Relaxed crystal structures

BiPO4 (Pnma), relaxed in r2SCAN:
{"group": "Pnma", "cell": {"a": 8.285, "b": 5.425, "c": 6.963}, "sites": [["Bi", "4c", 0.2367, 0.25, 0.2015], ["P", "4c", 0.0627, 0.25, 0.6666], ["O", "4c", 0.8963, 0.25, 0.5759], ["O", "4c", 0.2061, 0.25, 0.5259], ["O", "8d", 0.0795, 0.0159, 0.7944]]}

BiPO4 (P31m), relaxed in r2SCAN:
{"group": "P31m", "cell": {"a": 6.739, "c": 6.333}, "sites": [["Bi", "3c", 0.6606, 0, 0.06], ["P", "3c", 0.2541, 0, 0.5429], ["O", "3c", 0.7852, 0, 0.5092], ["O", "3c", 0.3926, 0, 0.3614], ["O", "3c", 0.3237, 0, 0.7663], ["O", "1a", 0, 0, 1.0963], ["O", "2b", "1/3", "2/3", 0.0445]]}

BiPO4 (C2/c), relaxed in r2SCAN:
{"group": "C2/c", "cell": {"a": 11.034, "b": 4.561, "c": 5.019, "beta": 105.63}, "sites": [["Bi", "4e", 0, 0.2294, 0.25], ["P", "4c", 0.25, 0.25, 0], ["O", "8f", 0.1977, 0.0345, 0.6852], ["O", "8f", 0.1067, 0.3788, 0.9357]]}

BiPO4 (C2/c), relaxed in r2SCAN:
{"group": "I2/a", "cell": {"a": 5.058, "b": 11.795, "c": 4.752, "beta": 92.53}, "sites": [["Bi", "4e", 0.25, 0.6214, 0], ["P", "4e", 0.25, 0.1209, 0], ["O", "8f", 0.0201, 0.1902, 0.1121], ["O", "8f", 0.3714, 0.0466, 0.2447]]}

BiPO4 (P213), relaxed in r2SCAN:
{"group": "P2_13", "cell": {"a": 6.814}, "sites": [["Bi", "4a", 0.171, 0.171, 0.171], ["P", "4a", 0.8175, 0.8175, 0.8175], ["O", "4a", 0.6856, 0.6856, 0.6856], ["O", "12b", 0.0122, 0.848, 0.7101]]}

LaPO4 (P213), relaxed in r2SCAN:
{"group": "P2_13", "cell": {"a": 6.887}, "sites": [["La", "4a", 0.1563, 0.1563, 0.1563], ["P", "4a", 0.8054, 0.8054, 0.8054], ["O", "4a", 0.6734, 0.6734, 0.6734], ["O", "12b", -0.002, 0.8218, 0.697]]}
